Relaxed surfaces of CsN9Zr3Y3Sc2 (P3m1)

Miller indices refer to the conventional cell with roughly a = 3.3 Å, c = 25.9 Å. A slab's termination, or an adsorbate's site, needn't be the most stable one. Unless it was free, the lattice is the bulk crystal's, which may come from another functional.

A (0001) slab (2 Cs, 18 N, 4 Sc, 6 Y and 6 Zr atoms), relaxed in r2SCAN+rVV10 with the first 26 atoms held:
36
Lattice="3.3251 0 0 0 5.7592 0 0 0 42.3314" pbc="T T F"
N 0 0 13.029
N 1.663 2.88 13.029
Y 0 1.92 14.443
Y 1.663 4.799 14.443
N 1.663 0.96 15.882
N 0 3.839 15.882
Sc 0 0 17.142
Sc 1.663 2.88 17.142
N 0 1.92 18.435
N 1.663 4.799 18.435
Y 1.663 0.96 19.825
Y 0 3.839 19.825
N 0 0 21.335
N 1.663 2.88 21.335
Zr 0 1.92 22.594
Zr 1.663 4.799 22.594
N 1.663 0.96 23.864
N 0 3.839 23.864
Sc 0 0 25.193
Sc 1.663 2.88 25.193
N 0 1.92 26.428
N 1.663 4.799 26.428
Y 1.663 0.96 27.88
Y 0 3.839 27.88
N 0 0 29.285
N 1.663 2.88 29.285
Cs 0 0.103 8.41
N 1.663 4.825 10.634
N 0 1.896 10.683
Zr 0 3.826 11.54
Zr 1.663 0.974 11.621
Zr 0 1.906 30.701
Zr 1.663 4.813 30.78
N 1.663 0.984 31.633
N 0 3.814 31.681
Cs 1.663 2.78 33.924

A (01-13) slab (4 Cs, 36 N, 8 Sc, 12 Y and 12 Zr atoms), relaxed in r2SCAN+rVV10 with the first 33 atoms held:
72
Lattice="3.3251 0 0 -1.6625 27.3515 0 0 0 29.7765" pbc="T T F"
Y 1.663 8.063 12.455
Zr 0 16.706 12.613
Zr 1.663 25.33 12.777
N 0 9.732 12.911
N 1.663 18.215 13.123
Sc 1.663 11.23 13.424
N 0 26.528 13.39
Cs 0 1.827 13.52
Sc 0 19.778 13.614
N 1.663 4.461 13.654
N 0 12.76 13.927
N 1.663 21.253 14.134
Zr 0 5.665 14.265
Y 1.663 14.382 14.398
Y 0 22.934 14.586
N 1.663 7.328 14.723
N 0 16.118 14.832
N 1.663 24.571 15.053
Y 0 8.972 15.188
Zr 1.663 17.616 15.345
Zr 0 26.239 15.51
N 1.663 10.641 15.644
N 0 19.124 15.855
N 0 0.087 16.122
Sc 0 12.14 16.156
Cs 1.663 2.736 16.252
Sc 1.663 20.688 16.346
N 0 5.37 16.387
N 1.663 13.669 16.659
N 0 22.162 16.867
Zr 1.663 6.575 16.997
Y 0 15.291 17.131
Y 1.663 23.844 17.319
N 1.663 2.954 8.267
Zr 0 3.984 8.816
N 1.663 5.686 9.4
N 0 14.746 9.615
Y 0 7.195 9.722
Cs 1.663 0.936 9.884
Zr 1.663 15.847 9.982
N 1.663 8.89 10.327
N 0 17.519 10.607
Sc 0 10.281 10.825
N 0 3.549 10.906
Sc 1.663 18.913 11.078
N 1.663 11.797 11.314
Y 0 13.374 11.439
Zr 1.663 4.756 11.49
N 0 20.431 11.497
Y 1.663 22.024 11.849
N 0 6.448 12.021
N 1.663 15.267 12.089
N 0 23.763 12.315
N 0 8.155 17.472
N 1.663 16.973 17.633
N 0 25.431 17.776
Y 1.663 9.893 17.926
Zr 0 18.564 18.014
N 0 11.534 18.308
Zr 1.663 27.135 18.29
N 1.663 19.957 18.419
Sc 1.663 13.005 18.702
N 1.663 0.97 18.888
Sc 0 21.594 18.95
N 0 14.543 19.342
N 1.663 22.919 19.444
Y 1.663 16.032 19.85
Cs 0 3.578 19.901
Y 0 24.685 20.057
N 1.663 26.162 20.391
Zr 1.663 0.527 20.983
N 0 1.547 21.53

A (01-12) slab (4 Cs, 36 N, 8 Sc, 12 Y and 12 Zr atoms), relaxed in r2SCAN+rVV10 with the first 32 atoms held:
72
Lattice="3.3251 0 0 0 26.5827 0 0 0 29.8283" pbc="T T F"
Sc 1.663 18.479 12.535
Y 0 13.03 12.761
Y 1.663 7.568 12.99
N 1.663 25.216 13.006
N 0 19.892 13.205
Cs 0 1.256 13.408
N 1.663 14.712 13.371
N 0 9.181 13.615
N 1.663 3.862 13.812
Y 1.663 21.518 13.827
Zr 0 16.15 14.035
Sc 1.663 10.619 14.279
Zr 0 4.997 14.544
N 0 23.098 14.46
N 1.663 17.598 14.697
N 0 12.089 14.936
Zr 1.663 24.71 15.085
N 1.663 6.604 15.17
Sc 0 19.102 15.346
Y 1.663 13.654 15.572
Y 0 8.192 15.801
N 0 25.84 15.818
N 1.663 20.516 16.016
Cs 1.663 1.88 16.219
N 0 15.336 16.182
N 1.663 9.805 16.426
N 0 4.486 16.624
Y 0 22.142 16.638
Zr 1.663 16.774 16.846
Sc 0 11.243 17.09
N 1.663 23.722 17.271
Zr 1.663 5.621 17.355
N 1.663 2.977 8.288
Zr 0 3.93 8.945
N 1.663 5.556 9.718
Cs 1.663 0.785 9.767
Y 0 7.038 10.187
N 0 14.425 10.902
N 0 3.258 10.971
N 1.663 8.645 10.973
Y 0 21.061 11.002
Zr 1.663 15.49 11.304
Sc 0 10.012 11.628
Zr 1.663 4.402 11.687
N 1.663 22.491 11.673
N 0 17.09 12.109
N 1.663 11.429 12.328
N 0 6.011 12.397
Zr 0 24.009 12.509
N 0 18.131 17.469
N 1.663 12.672 17.751
N 0 7.154 17.999
Zr 0 25.351 17.97
Sc 1.663 19.821 18.172
Y 0 14.306 18.351
Y 1.663 8.818 18.623
N 1.663 26.549 18.625
N 0 21.055 18.709
N 1.663 15.836 18.981
N 0 10.424 19.18
Zr 0 17.441 19.576
Y 1.663 22.816 19.649
Sc 1.663 11.835 19.705
Cs 0 2.494 19.849
N 0 24.365 19.922
N 1.663 18.623 20.074
N 0 13.325 20.492
Zr 1.663 25.954 20.668
Sc 0 20.322 20.897
Y 1.663 14.731 21.141
N 0 0.361 21.302
N 1.663 21.323 21.286
